Relaxed structures: Fm-3m Ag(110) on Pnma CaSnO3(001)

4 cells of Ag(110) on 1 of CaSnO3(001), with [1-10] along [100]; the film is strained by −1.6% and −3.4% in the plane and +3.2% along its normal. The learned potential PET-MAD placed the film on the substrate, for up to three pairs of terminations. DFT then relaxed up to 6 Å on each side of the interface, with the rest of the substrate held and the rest of the film rigid, and the same atoms of each slab alone.

The interface (Ag32Ca14O42Sn14), relaxed in r2SCAN+rVV10:
102
Lattice="5.6828 0 0 0 7.8854 0 0 0 44.8" pbc="T T F"
O 1.856 0.077 7.065
O 1.857 3.865 7.065
O 5.346 5.914 7.279
Ca 2.968 5.916 7.545
Ca 2.935 1.973 7.814
Sn 0.146 4.022 8.009
Sn 0.145 7.806 8.007
O 5.314 1.972 8.075
O 3.999 4.301 8.992
O 4.001 7.527 8.992
O 1.009 4.285 9.804
O 1.01 7.541 9.803
O 2.567 1.97 10.086
Sn 2.828 3.944 10.678
Ca 5.336 5.914 10.692
Sn 2.829 7.883 10.678
Ca 0.265 1.972 10.774
O 3.052 5.915 11.252
O 4.504 0.44 11.805
O 4.503 3.503 11.805
O 1.7 0.425 12.373
O 1.7 3.517 12.373
O 0.218 5.914 12.889
Ca 3.147 1.971 13.382
Sn 0 0 13.459
Sn 0 3.943 13.459
Ca 2.535 5.914 13.536
O 5.465 1.971 14.029
O 3.982 4.368 14.546
O 3.982 7.46 14.546
O 1.141 4.368 15.127
O 1.141 7.46 15.127
O 2.624 1.971 15.645
Ca 5.377 5.914 16.137
Sn 2.841 0 16.214
Sn 2.841 3.943 16.214
Ca 0.306 1.971 16.292
O 3.059 5.914 16.784
O 4.542 0.425 17.301
O 4.542 3.517 17.301
O 1.7 0.425 17.883
O 1.7 3.517 17.883
O 0.218 5.914 18.399
Ca 3.147 1.971 18.892
Sn 0 0 18.969
Sn 0 3.943 18.969
Ca 2.535 5.914 19.047
O 5.465 1.971 19.539
O 3.982 4.368 20.056
O 3.982 7.46 20.056
O 1.165 4.379 20.628
O 1.165 7.449 20.628
O 2.622 1.971 21.161
Sn 2.857 0.007 21.733
Ca 0.336 1.97 21.748
Sn 2.857 3.936 21.733
Ca 5.416 5.914 21.672
O 3.093 5.914 22.322
O 4.636 0.377 22.684
O 4.638 3.566 22.683
O 1.67 0.371 23.399
O 1.67 3.571 23.4
O 0.258 5.913 24.156
Sn 5.559 0.054 24.445
Sn 5.559 3.888 24.445
Ca 2.623 5.912 24.549
Ca 2.68 1.97 24.775
O 0.269 1.971 25.186
O 3.758 4.043 25.32
O 3.757 7.783 25.32
Ag 0.877 0.002 27.361
Ag 0.876 3.927 27.36
Ag 3.722 3.949 27.494
Ag 3.721 7.866 27.494
Ag 2.282 5.908 28.842
Ag 5.174 5.908 28.849
Ag 2.296 1.965 28.851
Ag 5.162 1.965 28.867
Ag 0.897 0 30.349
Ag 0.897 3.93 30.349
Ag 3.738 3.944 30.34
Ag 3.737 7.871 30.34
Ag 2.325 1.965 31.837
Ag 5.162 1.965 31.837
Ag 2.319 5.907 31.828
Ag 5.169 5.908 31.832
Ag 0.904 3.936 33.322
Ag 3.746 3.936 33.322
Ag 0.904 7.879 33.322
Ag 3.746 7.879 33.322
Ag 2.328 1.965 34.8
Ag 5.17 1.965 34.8
Ag 2.328 5.907 34.8
Ag 5.17 5.907 34.8
Ag 0.905 3.937 36.324
Ag 3.747 3.937 36.324
Ag 0.905 7.879 36.324
Ag 3.747 7.879 36.324
Ag 2.324 1.965 37.729
Ag 5.165 1.965 37.729
Ag 2.324 5.908 37.729
Ag 5.165 5.908 37.729

The strained slab of Fm-3m Ag(110) alone (Ag32), relaxed in r2SCAN+rVV10:
32
Lattice="5.6828 0 0 0 7.8854 0 0 0 24" pbc="T T F"
Ag 0.952 3.936 6.847
Ag 3.793 3.936 6.847
Ag 0.952 7.878 6.847
Ag 3.793 7.878 6.847
Ag 2.374 1.964 8.252
Ag 5.216 1.964 8.252
Ag 2.374 5.906 8.252
Ag 5.216 5.906 8.252
Ag 0.954 3.934 9.775
Ag 3.795 3.934 9.775
Ag 0.954 7.877 9.775
Ag 3.795 7.877 9.775
Ag 2.374 1.962 11.254
Ag 5.215 1.962 11.254
Ag 2.374 5.905 11.254
Ag 5.215 5.905 11.254
Ag 0.952 3.933 12.746
Ag 3.793 3.933 12.746
Ag 0.952 7.875 12.746
Ag 3.793 7.875 12.746
Ag 2.376 1.961 14.224
Ag 5.217 1.961 14.224
Ag 2.376 5.904 14.224
Ag 5.217 5.904 14.224
Ag 0.953 3.933 15.749
Ag 3.794 3.933 15.749
Ag 0.953 7.876 15.749
Ag 3.794 7.876 15.749
Ag 2.372 1.961 17.153
Ag 5.213 1.961 17.153
Ag 2.372 5.904 17.153
Ag 5.213 5.904 17.153
